Relaxed structures: Pm-3m YbHg(110) on Pm-3m HoHg(110)

1 cell of YbHg(110) on 1 of HoHg(110), with [001] along [001]; the film is strained by +0.6% and +0.6% in the plane and −0.3% along its normal. The learned potential PET-MAD placed the film on the substrate, for up to three pairs of terminations. DFT then relaxed up to 6 Å on each side of the interface, with the rest of the substrate held and the rest of the film rigid, and the same atoms of each slab alone.

The interface (10 Hg, 5 Ho and 5 Yb atoms), relaxed in r2SCAN+rVV10:
20
Lattice="3.66 0 0 0 5.176 0 0 0 38.4" pbc="T T F"
Hg 1.825 2.58 7.227
Ho 3.658 5.166 7.243
Ho 0.003 2.581 9.88
Hg 1.828 5.172 9.853
Ho 0 0 12.512
Hg 1.83 2.588 12.512
Ho 3.659 2.582 15.132
Hg 1.83 5.17 15.128
Hg 1.829 2.578 17.673
Ho 3.659 5.166 17.775
Yb 3.658 2.573 20.33
Hg 1.828 5.161 20.311
Hg 1.828 2.569 22.917
Yb 3.658 5.157 22.909
Yb 3.658 2.566 25.48
Hg 1.828 5.154 25.48
Yb 3.657 5.155 28.115
Hg 1.83 2.571 28.243
Hg 1.824 5.158 30.724
Yb 3.658 2.57 30.902

The slab of Pm-3m HoHg(110) alone (5 Hg and 5 Ho atoms), relaxed in r2SCAN+rVV10:
10
Lattice="3.66 0 0 0 5.176 0 0 0 24" pbc="T T F"
Hg 1.825 2.58 6.717
Ho 3.658 5.166 6.733
Hg 1.828 5.172 9.343
Ho 0.003 2.581 9.37
Ho 0 0 12.002
Hg 1.83 2.588 12.002
Hg 1.829 0.001 14.622
Ho 3.659 2.589 14.595
Hg 1.83 2.588 17.096
Ho 0 0.001 17.153

The strained slab of Pm-3m YbHg(110) alone (5 Hg and 5 Yb atoms), relaxed in r2SCAN+rVV10:
10
Lattice="3.66 0 0 0 5.176 0 0 0 24" pbc="T T F"
Yb 3.655 2.557 6.801
Hg 1.826 5.145 6.943
Hg 1.826 2.558 9.373
Yb 3.656 5.146 9.447
Yb 3.656 2.558 11.994
Hg 1.826 5.146 11.994
Yb 3.655 5.147 14.629
Hg 1.828 2.562 14.756
Hg 1.823 5.149 17.238
Yb 3.656 2.561 17.415
